Relaxed point defects in Y4Al2O9 (P21/c)

Each is one defect in a periodic cell, named by the atoms that it adds and removes. Nearby atoms may have rearranged, and its site needn't be the most stable one. Unless it was free, the lattice is the bulk crystal's, which may come from another functional.

V in place of one Al atom (Al15O72VY32, atomic moments summing to 1.8 μB), loosely relaxed in r2SCAN:
120
Lattice="-3.8337 0 -10.5588 7.373 -10.4701 0.0005 -7.373 -10.4701 -0.0005" pbc="T T T"
O -4.436 -13.254 -10.357
O -4.401 -2.803 -10.362
O -1.281 -13.279 -10.161
O -8.562 -13.183 -9.976
Y -6.581 -11.792 -9.887
Y 0.813 -11.803 -9.901
Y -2.939 -11.739 -9.671
Y -2.93 -1.256 -9.642
O -8.391 -10.498 -9.421
O -1 -10.548 -9.424
O -4.77 -10.395 -9.426
O 2.591 -10.411 -9.434
Al -6.785 -7.082 -9.355
Al 0.585 -7.102 -9.357
O -8.421 -7.713 -9.337
O -1.051 -7.739 -9.341
Al -2.687 -17.582 -9.22
Al -2.68 -7.106 -9.216
O -2.81 -15.876 -8.971
O -2.796 -5.403 -8.92
O -6.643 -15.914 -8.825
O -6.636 -5.419 -8.847
Y -4.683 -14.702 -8.539
Y -4.679 -4.229 -8.501
Y -1.084 -14.553 -8.299
Y -1.065 -4.085 -8.239
O -6.321 -13.21 -8.087
O 1.033 -13.202 -8.122
O -6.263 -7.986 -7.95
O 1.107 -8.011 -7.955
O -3.165 -13.232 -7.899
O -3.192 -2.742 -7.864
O -3.085 -18.435 -7.732
O -3.084 -7.964 -7.729
Y -0.975 -9.32 -7.552
Y -8.353 -9.302 -7.549
Y -4.746 -9.464 -7.329
Y 2.632 -9.476 -7.327
O -2.788 -10.659 -6.994
O 0.758 -10.651 -6.905
O -6.63 -10.641 -6.925
O 4.591 -10.648 -6.946
Al 0.633 -12.355 -6.631
Al -6.754 -12.34 -6.627
O -1.002 -12.972 -6.524
Al -2.632 -12.324 -6.501
O -1.012 -2.5 -6.489
Al -2.646 -1.851 -6.463
O -1.073 -15.782 -6.424
O -4.64 -15.656 -6.434
O -1.054 -5.319 -6.39
O -4.654 -5.172 -6.4
Y -6.505 -6.495 -6.176
Y 0.876 -6.514 -6.191
Y -2.875 -17.053 -5.931
Y -2.883 -6.569 -5.938
O -0.773 -18.511 -5.676
O -0.772 -8.052 -5.687
O -5.004 -8.008 -5.489
O 2.387 -8.017 -5.496
O -6.212 -12.905 -5.08
O 1.157 -12.934 -5.076
O -3.039 -12.891 -4.903
O -3.055 -2.428 -4.864
Y -0.962 -14.367 -4.634
Y -0.953 -3.918 -4.604
Y -4.693 -14.424 -4.488
Y 2.666 -14.44 -4.381
O 0.844 -5.298 -4.167
Al -1.176 -19.084 -4.076
O -2.818 -18.462 -4.057
O 0.81 -15.763 -4.146
O -2.791 -15.634 -4.133
Al -1.199 -8.635 -4.095
O -2.829 -7.977 -4.068
O -2.778 -5.166 -4.14
Al -4.468 -8.583 -3.938
Al 2.918 -8.612 -3.95
O -4.595 -10.284 -3.659
O 2.788 -10.315 -3.683
O -8.401 -10.276 -3.566
O -1.044 -10.307 -3.63
Y -6.457 -11.466 -3.245
Y 0.906 -11.476 -3.236
Y -2.859 -11.626 -3.009
Y 4.517 -11.626 -3.01
O -0.757 -12.981 -2.84
O -0.736 -2.496 -2.831
O -0.669 -18.173 -2.667
O -4.889 -12.958 -2.717
O -0.685 -7.752 -2.675
O 2.438 -12.943 -2.608
O 2.509 -7.776 -2.461
O -4.863 -7.716 -2.455
Y -2.737 -16.891 -2.276
Y -2.764 -6.396 -2.275
Y 0.827 -6.299 -2.089
Y 0.843 -16.689 -2.037
O 2.808 -15.508 -1.708
O -1.013 -5.061 -1.669
O -1.052 -15.518 -1.607
O 2.775 -5.198 -1.607
Al -1.178 -13.808 -1.343
Al -1.133 -3.363 -1.35
V -4.537 -13.911 -1.158
Al 2.963 -13.844 -1.203
O 4.604 -13.211 -1.22
O -2.786 -13.105 -1.207
O -6.417 -10.551 -1.13
O 0.943 -10.531 -1.132
O -2.837 -10.357 -1.146
O 4.539 -10.395 -1.141
Y -0.893 -19.684 -0.895
Y -0.91 -9.202 -0.868
Y -4.653 -9.125 -0.661
Y 2.717 -9.141 -0.658
O 4.84 -7.664 -0.398
O -2.538 -7.632 -0.4
O 0.612 -18.17 -0.21
O 0.599 -7.678 -0.204

V in place of one Al atom (Al15O72VY32, charge -2, atomic moments summing to 3 μB), loosely relaxed in r2SCAN:
120
Lattice="-3.8337 0 -10.5588 7.373 -10.4701 0.0005 -7.373 -10.4701 -0.0005" pbc="T T T"
O -4.44 -13.272 -10.352
O -4.546 -2.748 -10.285
O -1.264 -13.281 -10.175
O -8.539 -13.125 -9.864
Y -6.605 -11.844 -9.917
Y 0.834 -11.823 -9.92
Y -2.949 -11.746 -9.682
Y -2.927 -1.289 -9.699
O -1.008 -10.553 -9.41
O -8.402 -10.473 -9.424
O -4.763 -10.399 -9.424
O 2.593 -10.397 -9.434
Al -6.778 -7.085 -9.363
O -8.417 -7.705 -9.34
O -1.051 -7.726 -9.324
Al 0.594 -7.11 -9.346
Al -2.682 -17.582 -9.221
Al -2.695 -7.129 -9.184
O -2.804 -15.88 -8.954
O -6.629 -5.416 -8.884
O -6.618 -15.94 -8.765
O -2.836 -5.462 -8.739
Y -4.675 -14.702 -8.492
Y -4.695 -4.217 -8.491
Y -1.072 -14.544 -8.306
Y -1.063 -4.095 -8.248
O -6.289 -13.21 -8.067
O 1.008 -13.208 -8.105
O -6.255 -7.987 -7.954
O 1.111 -8.042 -7.96
O -3.145 -13.233 -7.905
O -3.24 -2.712 -7.856
O -3.081 -18.45 -7.745
O -3.071 -8.028 -7.714
Y -8.355 -9.318 -7.548
Y -0.976 -9.335 -7.536
Y -4.751 -9.495 -7.327
Y 2.64 -9.485 -7.321
O -2.798 -10.674 -6.956
O -6.635 -10.655 -6.87
O 0.768 -10.652 -6.876
O 4.604 -10.63 -6.9
Al -6.751 -12.367 -6.603
Al 0.63 -12.352 -6.621
O -1.028 -15.781 -6.463
O -1.002 -12.963 -6.527
Al -2.641 -12.344 -6.484
O -1.024 -2.505 -6.506
Al -2.651 -1.846 -6.463
O -4.613 -15.679 -6.416
O -1.056 -5.324 -6.392
O -4.686 -5.161 -6.39
Y -6.504 -6.502 -6.162
Y 0.886 -6.497 -6.191
Y -2.885 -6.543 -5.977
Y -2.854 -17.043 -5.948
O -0.781 -18.511 -5.68
O -0.746 -8.065 -5.686
O -5.004 -8.009 -5.497
O 2.385 -8.025 -5.491
O -6.243 -12.986 -5.066
O 1.148 -12.933 -5.065
O -3.005 -12.934 -4.89
O -3.082 -2.418 -4.872
Y -0.944 -14.352 -4.643
Y -0.932 -3.924 -4.599
Y 2.671 -14.438 -4.373
Y -4.661 -14.487 -4.3
O -2.65 -15.671 -4.217
O 0.778 -5.333 -4.212
O -2.802 -5.17 -4.173
Al -1.185 -19.086 -4.078
O -2.827 -18.459 -4.051
O 0.822 -15.768 -4.146
Al -1.173 -8.604 -4.076
O -2.814 -7.97 -4.094
Al -4.451 -8.577 -3.949
Al 2.906 -8.606 -3.932
O -4.588 -10.272 -3.68
O 2.778 -10.314 -3.681
O -8.417 -10.275 -3.575
O -1.014 -10.266 -3.561
Y -6.426 -11.506 -3.239
Y 0.902 -11.477 -3.218
Y -2.9 -11.683 -2.973
Y 4.538 -11.632 -3.013
O -0.781 -2.459 -2.863
O -0.763 -12.988 -2.818
O -4.825 -12.865 -2.784
O -0.631 -18.189 -2.685
O -0.676 -7.692 -2.665
O 2.438 -12.945 -2.603
O -4.851 -7.716 -2.464
O 2.485 -7.792 -2.432
Y -2.752 -16.842 -2.319
O -4.518 -15.563 -2.254
Y -2.744 -6.396 -2.298
Y 0.875 -6.144 -2.063
Y 0.846 -16.69 -2.047
O 2.811 -15.508 -1.716
O -1.096 -5.044 -1.711
O -1.034 -15.531 -1.6
Al -1.228 -13.826 -1.329
Al -1.04 -3.346 -1.347
Al 2.998 -13.847 -1.213
O -2.841 -13.176 -1.179
O 4.634 -13.213 -1.248
V -4.816 -13.915 -1.085
O -6.422 -10.508 -1.137
O 0.953 -10.53 -1.121
O -2.836 -10.364 -1.138
O 4.537 -10.387 -1.137
Y -0.897 -19.668 -0.907
Y -0.901 -9.189 -0.903
Y -4.643 -9.123 -0.668
Y 2.721 -9.132 -0.649
O -2.541 -7.644 -0.407
O 4.827 -7.635 -0.405
O 0.605 -18.151 -0.209
O 0.593 -7.661 -0.182

V in place of one Al atom (Al15O72VY32, charge -4, atomic moments summing to 3.1 μB), loosely relaxed in r2SCAN:
120
Lattice="-3.8337 0 -10.5588 7.373 -10.4701 0.0005 -7.373 -10.4701 -0.0005" pbc="T T T"
O -4.502 -13.28 -10.335
O -4.407 -2.767 -10.326
O -8.646 -13.288 -10.156
O -1.375 -13.339 -10.15
Y -6.565 -11.842 -9.918
Y 0.865 -11.72 -9.765
Y -2.984 -11.763 -9.647
Y -2.908 -1.247 -9.619
O -1.069 -10.593 -9.493
O -1.041 -7.75 -9.463
O -8.344 -10.538 -9.415
O -4.854 -10.444 -9.398
O 2.682 -10.393 -9.411
Al -6.766 -7.107 -9.363
Al 0.584 -7.088 -9.378
O -8.395 -7.723 -9.293
Al -2.675 -7.147 -9.3
Al -2.66 -17.594 -9.215
O -6.684 -15.853 -8.982
O -2.787 -5.438 -8.986
O -2.846 -15.902 -8.934
O -6.632 -5.432 -8.937
Y -4.733 -14.746 -8.461
Y -4.674 -4.282 -8.543
Y -1.085 -14.579 -8.298
Y -1.072 -4.122 -8.276
O 1.009 -13.322 -8.112
O -6.355 -13.198 -8.086
O 1.033 -7.994 -7.95
O -3.184 -13.283 -7.874
O -6.238 -7.972 -7.938
O -3.178 -2.803 -7.863
O -3.021 -18.485 -7.766
O -3.088 -7.981 -7.799
Y -0.988 -9.282 -7.675
Y -8.36 -9.306 -7.549
O 0.71 -10.757 -7.295
Y -4.738 -9.472 -7.347
Y 2.632 -9.443 -7.274
O -2.82 -10.703 -7.057
O -2.743 -0.235 -7.106
O -6.617 -10.63 -6.863
Al 0.623 -12.375 -6.675
Al -6.751 -12.335 -6.605
O -1.021 -12.966 -6.506
Al -2.662 -12.348 -6.494
O -1.013 -2.483 -6.5
Al -2.654 -1.856 -6.482
O -1.016 -15.783 -6.43
O -4.7 -15.572 -6.362
O -1.071 -5.292 -6.406
O -4.665 -5.185 -6.441
Y -6.491 -6.51 -6.145
Y 0.862 -6.598 -5.973
Y -2.941 -17.084 -5.882
Y -2.834 -6.636 -5.927
O -0.925 -8.054 -5.826
O 2.605 -7.843 -5.81
O -0.778 -18.539 -5.669
O -4.939 -8.007 -5.497
O 1.179 -12.883 -5.115
O -6.213 -12.88 -5.049
O -3.076 -12.874 -4.884
O -3.057 -2.371 -4.861
Y -0.95 -14.376 -4.614
Y -0.979 -3.865 -4.612
Y 2.672 -14.408 -4.408
Y -4.722 -14.439 -4.321
O 0.849 -15.765 -4.171
O -2.743 -15.587 -4.15
Al -1.27 -19.081 -4.069
Al -0.815 -8.573 -4.073
O -2.714 -7.971 -4.094
O 0.737 -5.155 -4.127
O -2.798 -5.136 -4.15
O -2.869 -18.4 -4.022
Al -4.337 -8.587 -3.96
V 2.412 -8.577 -3.98
O -4.574 -10.284 -3.718
O -8.442 -10.288 -3.607
O -1.124 -10.231 -3.43
Y -6.468 -11.427 -3.233
Y 0.927 -11.352 -3.25
Y -2.846 -11.601 -3.022
O -0.746 -12.949 -2.858
Y 4.52 -11.606 -2.909
O 2.845 -10.271 -2.912
O -0.748 -2.479 -2.789
O -0.61 -18.224 -2.689
O 2.429 -12.996 -2.629
O -4.946 -12.85 -2.592
O -4.805 -7.747 -2.482
O -0.87 -7.642 -2.527
Y -2.8 -16.912 -2.287
Y -2.724 -6.406 -2.284
Y 0.879 -6.361 -2.168
Y 0.874 -16.717 -2.073
O 2.682 -7.604 -2.109
O 2.773 -4.94 -1.88
O -0.959 -15.507 -1.694
O 2.794 -15.533 -1.655
O -1.021 -5.047 -1.595
Al -1.133 -13.819 -1.372
O -2.781 -13.226 -1.255
Al -1.149 -3.351 -1.308
Al 2.942 -13.855 -1.189
Al -4.435 -13.813 -1.228
O 4.58 -13.214 -1.139
O 0.796 -10.657 -1.068
O -6.384 -10.523 -1.121
O -2.893 -10.438 -1.122
O 4.71 -10.433 -1.001
Y -0.958 -9.243 -0.954
Y -0.855 -19.65 -0.852
Y 2.679 -9.343 -0.852
Y -4.634 -9.109 -0.644
O -2.61 -7.714 -0.398
O 5.07 -7.558 -0.353
O 0.73 -18.162 -0.239
O 0.505 -7.755 -0.214

V in place of one Al atom (Al15O72VY32, charge -3, atomic moments summing to 2.5 μB), loosely relaxed in r2SCAN:
120
Lattice="-3.8337 0 -10.5588 7.373 -10.4701 0.0005 -7.373 -10.4701 -0.0005" pbc="T T T"
O -4.49 -13.273 -10.334
O -4.412 -2.787 -10.341
O -8.643 -13.299 -10.164
O -1.357 -13.327 -10.146
Y -6.565 -11.838 -9.914
Y 0.857 -11.767 -9.803
Y -2.906 -1.275 -9.683
Y -2.977 -11.763 -9.631
O -1.035 -10.599 -9.474
O 2.673 -10.407 -9.452
O -1.043 -7.762 -9.45
O -8.371 -10.551 -9.398
O -4.846 -10.443 -9.392
Al -6.771 -7.107 -9.35
Al 0.576 -7.08 -9.392
O -8.401 -7.73 -9.292
Al -2.677 -7.148 -9.283
Al -2.658 -17.577 -9.242
O -2.838 -15.886 -8.967
O -6.686 -15.844 -9.009
O -2.785 -5.441 -8.954
O -6.629 -5.437 -8.896
Y -4.724 -14.751 -8.471
Y -4.669 -4.273 -8.527
Y -1.088 -14.579 -8.294
Y -1.067 -4.119 -8.279
O 1.011 -13.296 -8.107
O -6.353 -13.207 -8.086
O 1.057 -7.964 -7.961
O -3.174 -13.292 -7.863
O -6.249 -7.986 -7.931
O -3.184 -2.76 -7.881
O -3.053 -18.462 -7.794
O -3.084 -7.995 -7.788
Y -0.992 -9.291 -7.653
Y -8.363 -9.307 -7.539
Y 2.637 -9.428 -7.406
Y -4.744 -9.474 -7.332
O 0.755 -10.711 -7.187
O -2.808 -10.71 -7.06
O 4.579 -10.659 -6.991
O -6.629 -10.636 -6.86
Al 0.63 -12.359 -6.663
Al -6.755 -12.343 -6.609
O -1.005 -12.965 -6.486
Al -2.653 -12.352 -6.486
O -1.02 -2.487 -6.503
Al -2.654 -1.847 -6.482
O -1.032 -15.782 -6.424
O -4.702 -15.642 -6.373
O -1.044 -5.308 -6.407
O -4.666 -5.172 -6.432
Y -6.492 -6.507 -6.152
Y 0.859 -6.635 -5.959
Y -2.924 -17.095 -5.896
Y -2.84 -6.63 -5.933
O -0.914 -8.067 -5.812
O 2.613 -7.971 -5.759
O -0.802 -18.532 -5.67
O -4.947 -7.999 -5.494
O -6.214 -12.898 -5.058
O 1.236 -12.808 -5.108
O -3.071 -12.884 -4.879
O -3.07 -2.358 -4.866
Y -0.974 -14.39 -4.601
Y -0.971 -3.88 -4.612
Y 2.669 -14.397 -4.407
Y -4.72 -14.442 -4.326
O 0.839 -15.743 -4.177
O -2.757 -15.605 -4.151
O -2.798 -5.133 -4.157
Al -1.279 -19.073 -4.067
Al -0.856 -8.576 -4.06
O -2.716 -7.978 -4.099
O 0.755 -5.175 -4.134
O -2.886 -18.39 -4.01
Al -4.345 -8.588 -3.962
V 2.441 -8.502 -3.935
O -4.573 -10.288 -3.727
O -8.446 -10.272 -3.582
O -1.122 -10.238 -3.424
Y -6.464 -11.43 -3.253
Y 0.917 -11.35 -3.225
Y -2.856 -11.6 -3.017
O 2.849 -10.243 -3.03
O -0.738 -12.947 -2.854
Y 4.526 -11.625 -2.922
O -0.755 -2.475 -2.803
O -0.622 -18.2 -2.699
O 2.433 -12.974 -2.614
O -4.953 -12.864 -2.598
O -4.805 -7.746 -2.482
O -0.873 -7.652 -2.52
Y -2.786 -16.895 -2.262
Y -2.729 -6.41 -2.288
Y 0.864 -6.363 -2.157
Y 0.876 -16.712 -2.081
O 2.683 -7.609 -2.094
O 2.78 -4.953 -1.869
O -0.962 -15.502 -1.694
O 2.79 -15.526 -1.672
O -1.02 -5.05 -1.628
Al -1.13 -13.815 -1.366
O -2.778 -13.219 -1.255
Al -1.149 -3.36 -1.327
Al 2.939 -13.856 -1.187
Al -4.427 -13.821 -1.234
O 4.582 -13.222 -1.153
O 0.829 -10.635 -1.058
O -6.386 -10.53 -1.14
O -2.895 -10.435 -1.114
O 4.691 -10.446 -1.024
Y -0.854 -19.654 -0.904
Y -0.962 -9.235 -0.932
Y 2.709 -9.342 -0.844
Y -4.636 -9.107 -0.643
O -2.616 -7.704 -0.391
O 5.051 -7.59 -0.36
O 0.722 -18.169 -0.254
O 0.495 -7.73 -0.203

V in place of one Al atom (Al15O72VY32, charge -1, atomic moments summing to 2.3 μB), loosely relaxed in r2SCAN:
120
Lattice="-3.8337 0 -10.5588 7.373 -10.4701 0.0005 -7.373 -10.4701 -0.0005" pbc="T T T"
O -4.452 -13.273 -10.359
O -4.508 -2.745 -10.296
O -1.265 -13.285 -10.17
O -8.582 -13.182 -9.963
Y -6.595 -11.846 -9.94
Y 0.83 -11.821 -9.918
Y -2.948 -11.748 -9.689
Y -2.937 -1.268 -9.652
O -1.009 -10.554 -9.413
O -8.387 -10.506 -9.422
O -4.772 -10.41 -9.429
O 2.59 -10.394 -9.424
Al -6.782 -7.091 -9.357
Al 0.59 -7.099 -9.35
O -8.42 -7.717 -9.33
O -1.049 -7.733 -9.337
Al -2.685 -17.583 -9.216
Al -2.686 -7.118 -9.2
O -2.814 -15.881 -8.946
O -6.632 -5.428 -8.852
O -2.805 -5.422 -8.874
O -6.644 -15.907 -8.829
Y -4.686 -14.7 -8.511
Y -4.687 -4.223 -8.501
Y -1.078 -14.549 -8.297
Y -1.071 -4.079 -8.237
O -6.322 -13.202 -8.087
O 1.012 -13.208 -8.108
O -6.258 -7.997 -7.954
O -3.156 -13.228 -7.903
O 1.11 -8.008 -7.95
O -3.201 -2.743 -7.856
O -3.088 -18.446 -7.737
O -3.075 -7.991 -7.721
Y -8.348 -9.318 -7.548
Y -0.978 -9.327 -7.542
Y -4.747 -9.484 -7.332
Y 2.629 -9.475 -7.315
O -2.792 -10.665 -6.963
O 4.592 -10.652 -6.954
O -6.627 -10.643 -6.858
O 0.757 -10.649 -6.883
Al -6.744 -12.353 -6.61
Al 0.627 -12.353 -6.623
O -1.007 -12.968 -6.513
Al -2.644 -12.336 -6.486
O -1.012 -2.497 -6.488
Al -2.647 -1.852 -6.462
O -1.052 -15.78 -6.439
O -4.638 -15.654 -6.408
O -1.054 -5.319 -6.39
O -4.661 -5.171 -6.403
Y -6.501 -6.499 -6.178
Y 0.878 -6.506 -6.172
Y -2.867 -17.048 -5.946
Y -2.884 -6.566 -5.946
O -0.777 -18.51 -5.685
O -0.758 -8.058 -5.678
O -4.994 -8.001 -5.495
O 2.387 -8.014 -5.485
O -6.209 -12.959 -5.074
O 1.159 -12.936 -5.073
O -3.038 -12.919 -4.891
O -3.065 -2.427 -4.869
Y -0.95 -14.367 -4.632
Y -0.949 -3.919 -4.594
Y -4.678 -14.466 -4.369
Y 2.67 -14.441 -4.38
O 0.821 -15.773 -4.154
O -2.727 -15.657 -4.179
O 0.816 -5.314 -4.172
O -2.789 -5.172 -4.157
Al -1.181 -19.087 -4.085
O -2.821 -18.459 -4.057
Al -1.176 -8.608 -4.07
O -2.817 -7.977 -4.073
Al -4.456 -8.582 -3.945
Al 2.911 -8.603 -3.932
O -4.591 -10.281 -3.683
O 2.787 -10.312 -3.688
O -8.417 -10.282 -3.6
O -1.019 -10.271 -3.564
Y -6.46 -11.46 -3.263
Y 0.912 -11.48 -3.229
Y -2.868 -11.65 -2.992
Y 4.529 -11.635 -3.008
O -0.76 -2.467 -2.855
O -0.751 -12.984 -2.836
O -0.641 -18.197 -2.678
O -4.862 -12.858 -2.732
O -0.674 -7.696 -2.662
O 2.449 -12.943 -2.605
O -4.857 -7.729 -2.458
O 2.494 -7.777 -2.44
Y -2.715 -16.885 -2.299
Y -2.754 -6.397 -2.281
Y 0.856 -16.697 -2.049
Y 0.849 -6.173 -2.034
O 2.878 -5.126 -1.939
O 2.808 -15.508 -1.717
O -1.094 -5.054 -1.673
O -1.027 -15.53 -1.627
Al -1.21 -13.825 -1.348
Al -1.048 -3.35 -1.343
V -4.77 -13.9 -1.186
Al 2.997 -13.848 -1.211
O -2.821 -13.16 -1.225
O 4.636 -13.216 -1.239
O -6.425 -10.531 -1.134
O 0.953 -10.531 -1.128
O -2.84 -10.365 -1.146
O 4.54 -10.389 -1.142
Y -0.895 -19.676 -0.887
Y -0.903 -9.197 -0.894
Y -4.648 -9.127 -0.659
Y 2.721 -9.136 -0.654
O -2.547 -7.65 -0.401
O 4.843 -7.647 -0.396
O 0.613 -18.159 -0.209
O 0.594 -7.671 -0.191

V in place of one Al atom (Al15O72VY32, charge +1, atomic moments summing to 0.9 μB), loosely relaxed in r2SCAN:
120
Lattice="-3.8337 0 -10.5588 7.373 -10.4701 0.0005 -7.373 -10.4701 -0.0005" pbc="T T T"
O -4.478 -13.213 -10.353
O -4.401 -2.79 -10.358
O -1.296 -13.282 -10.159
O -8.655 -13.278 -10.093
Y 0.801 -11.798 -9.899
Y -6.51 -11.733 -9.845
Y -2.92 -11.731 -9.667
Y -2.977 -1.224 -9.608
O -8.383 -10.552 -9.43
O -1.001 -10.543 -9.428
O -4.764 -10.386 -9.428
O 2.577 -10.4 -9.428
Al -6.787 -7.093 -9.358
Al 0.584 -7.101 -9.357
O -8.422 -7.741 -9.341
O -1.05 -7.742 -9.343
Al -2.685 -17.592 -9.221
Al -2.681 -7.113 -9.216
O -2.816 -15.885 -8.97
O -6.644 -5.427 -8.854
O -2.798 -5.412 -8.921
O -6.654 -15.907 -8.84
Y -4.69 -14.712 -8.546
Y -4.683 -4.239 -8.508
Y -1.085 -14.565 -8.3
Y -1.079 -4.114 -8.212
O -6.368 -13.223 -8.113
O 1.034 -13.204 -8.121
O -6.263 -7.991 -7.95
O -3.189 -13.231 -7.898
O 1.108 -8 -7.949
O -3.154 -2.773 -7.881
O -3.084 -18.442 -7.729
O -3.082 -7.967 -7.728
Y -8.351 -9.309 -7.56
Y -0.978 -9.319 -7.553
Y -4.742 -9.454 -7.318
Y 2.621 -9.469 -7.313
O -6.621 -10.66 -6.969
O -2.789 -10.662 -7.002
O 4.58 -10.678 -7.011
O 0.751 -10.652 -6.904
Al 0.624 -12.357 -6.632
Al -6.755 -12.35 -6.631
O -1.011 -12.98 -6.529
Al -2.64 -12.326 -6.503
O -1.009 -2.51 -6.466
Al -2.645 -1.865 -6.472
O -1.073 -15.785 -6.417
O -4.645 -15.65 -6.44
O -1.058 -5.323 -6.382
O -4.658 -5.174 -6.401
Y -6.505 -6.499 -6.18
Y 0.871 -6.517 -6.184
Y -2.871 -17.056 -5.941
Y -2.894 -6.572 -5.934
O -0.771 -18.523 -5.687
O -0.774 -8.048 -5.689
O -5.004 -8.019 -5.481
O 2.384 -8.009 -5.486
O -6.187 -12.882 -5.077
O 1.143 -12.934 -5.073
O -3.047 -12.875 -4.894
O -3.07 -2.417 -4.87
Y -0.954 -14.368 -4.636
Y -0.961 -3.921 -4.587
Y -4.688 -14.431 -4.524
Y 2.661 -14.438 -4.386
O 0.854 -5.285 -4.156
Al -1.174 -19.084 -4.084
O -2.813 -18.456 -4.065
O 0.807 -15.766 -4.145
O -2.795 -15.629 -4.124
Al -1.191 -8.619 -4.095
O -2.826 -7.981 -4.057
O -2.783 -5.165 -4.137
Al -4.464 -8.59 -3.93
Al 2.919 -8.586 -3.936
O 2.784 -10.287 -3.654
O -8.396 -10.276 -3.579
O -4.592 -10.295 -3.637
O -1.039 -10.291 -3.621
Y -6.482 -11.455 -3.237
Y 0.92 -11.472 -3.237
Y -2.818 -11.584 -3.044
Y 4.508 -11.625 -3.007
O -0.767 -12.963 -2.833
O -0.739 -2.49 -2.828
O -0.674 -18.171 -2.67
O -4.923 -13.012 -2.65
O -0.664 -7.736 -2.68
O 2.436 -12.942 -2.608
O 2.536 -7.719 -2.452
O -4.862 -7.73 -2.447
Y -2.702 -16.906 -2.285
Y -2.771 -6.39 -2.266
Y 0.819 -6.274 -2.076
Y 0.86 -16.699 -2.035
O 2.807 -15.509 -1.703
O -1.02 -5.049 -1.666
O -1.031 -15.518 -1.597
O 2.79 -5.116 -1.569
Al -1.138 -13.814 -1.346
Al -1.139 -3.35 -1.342
V -4.45 -13.876 -1.152
Al 2.959 -13.843 -1.201
O 4.598 -13.206 -1.212
O -2.787 -13.146 -1.228
O -6.424 -10.559 -1.124
O 0.945 -10.525 -1.132
O -2.816 -10.392 -1.14
O 4.543 -10.392 -1.143
Y -0.896 -19.68 -0.888
Y -0.897 -9.19 -0.881
Y -4.652 -9.145 -0.666
Y 2.724 -9.137 -0.664
O 4.844 -7.656 -0.399
O -2.539 -7.647 -0.404
O 0.617 -18.179 -0.213
O 0.608 -7.675 -0.212

Be in place of one Al atom (Al15BeO72Y32, charge +1), loosely relaxed in r2SCAN:
120
Lattice="-3.8337 0 -10.5588 7.373 -10.4701 0.0005 -7.373 -10.4701 -0.0005" pbc="T T T"
O -4.558 -13.234 -10.364
O -4.423 -2.793 -10.35
O -1.341 -13.31 -10.158
O -8.535 -13.234 -10.13
Y -6.562 -11.839 -9.91
Y 0.832 -11.789 -9.865
Y -2.955 -11.755 -9.675
Y -2.895 -1.306 -9.668
O -1.018 -10.544 -9.457
O -8.363 -10.536 -9.427
O -4.775 -10.404 -9.423
O 2.627 -10.416 -9.42
O -1.034 -7.748 -9.388
Al -6.783 -7.091 -9.354
Al 0.602 -7.109 -9.366
O -8.414 -7.738 -9.329
Al -2.676 -17.595 -9.212
Al -2.663 -7.113 -9.241
O -2.793 -5.405 -8.983
O -6.639 -15.912 -8.858
O -2.816 -15.894 -8.928
O -6.64 -5.427 -8.851
Y -4.692 -14.708 -8.517
Y -4.677 -4.241 -8.512
Y -1.083 -14.561 -8.286
Y -1.069 -4.076 -8.291
O -6.334 -13.215 -8.072
O 1.01 -13.221 -8.101
O -6.245 -7.993 -7.954
O 1.111 -8.013 -7.957
O -3.181 -13.23 -7.884
O -3.141 -2.768 -7.886
O -3.069 -7.973 -7.756
O -3.087 -18.449 -7.727
Y -8.337 -9.33 -7.554
Y -0.982 -9.324 -7.57
Y -4.741 -9.479 -7.334
Y 2.635 -9.477 -7.318
O -2.783 -10.668 -6.96
O 4.593 -10.662 -6.964
O -6.614 -10.652 -6.881
O 0.75 -10.663 -6.934
Al -6.733 -12.354 -6.589
Al 0.61 -12.359 -6.617
O -1.026 -12.984 -6.471
Al -2.663 -12.34 -6.465
O -0.997 -2.504 -6.461
Al -2.632 -1.859 -6.474
O -1.055 -15.789 -6.401
O -4.647 -15.655 -6.405
O -1.077 -5.321 -6.427
O -4.643 -5.189 -6.411
Y -6.485 -6.52 -6.177
Y 0.857 -6.514 -6.203
Y -2.862 -17.058 -5.956
Y -2.879 -6.597 -5.943
O -0.754 -18.525 -5.692
O -0.786 -8.042 -5.703
O -5.002 -8.066 -5.47
O 2.365 -8.013 -5.452
O 1.166 -12.913 -5.063
O -6.179 -12.911 -5.023
O -3.085 -2.395 -4.873
O -3.098 -12.888 -4.847
Y -0.933 -14.391 -4.604
Y -0.979 -3.931 -4.623
Y -4.696 -14.5 -4.448
Y 2.676 -14.438 -4.402
O 0.791 -5.321 -4.189
O -2.784 -5.186 -4.152
Al -1.141 -19.117 -4.102
O -2.782 -18.492 -4.074
O 0.831 -15.772 -4.147
O -2.775 -15.661 -4.119
Al -1.167 -8.611 -4.099
O -2.821 -8.033 -4.048
Al -4.461 -8.652 -3.922
Al 2.917 -8.493 -3.878
O -4.595 -10.363 -3.574
O -8.349 -10.305 -3.588
O -0.983 -10.283 -3.641
O 2.761 -10.156 -3.414
Y -6.523 -11.512 -3.203
Y 0.938 -11.471 -3.215
Y -2.713 -11.557 -3.05
Y 4.507 -11.629 -2.98
O -0.746 -12.943 -2.827
O -0.823 -2.491 -2.838
O -0.649 -18.187 -2.686
O -0.644 -7.719 -2.686
O 2.465 -12.938 -2.613
O -4.852 -7.753 -2.453
O -5.272 -13.411 -2.387
O 2.632 -7.491 -2.419
Y -2.553 -16.959 -2.325
Y -2.783 -6.411 -2.281
Y 0.767 -6.208 -2.071
Y 0.905 -16.697 -2.038
O -4.99 -14.836 -1.918
O -0.995 -15.507 -1.657
O 2.821 -15.512 -1.706
O -1.071 -5.049 -1.654
Al -1.234 -13.812 -1.371
O -2.887 -13.191 -1.366
Al -1.164 -3.351 -1.333
Al 2.955 -13.846 -1.193
O 4.582 -13.186 -1.172
O -2.797 -10.395 -1.15
O -6.401 -10.582 -1.131
O 0.927 -10.53 -1.114
O 4.593 -10.387 -1.117
Be -4.328 -13.625 -1.004
Y -0.855 -19.695 -0.838
Y -0.898 -9.19 -0.834
Y -4.626 -9.152 -0.651
Y 2.729 -9.165 -0.721
O -2.544 -7.65 -0.404
O 4.898 -7.637 -0.406
O 0.637 -18.162 -0.216
O 0.622 -7.664 -0.243
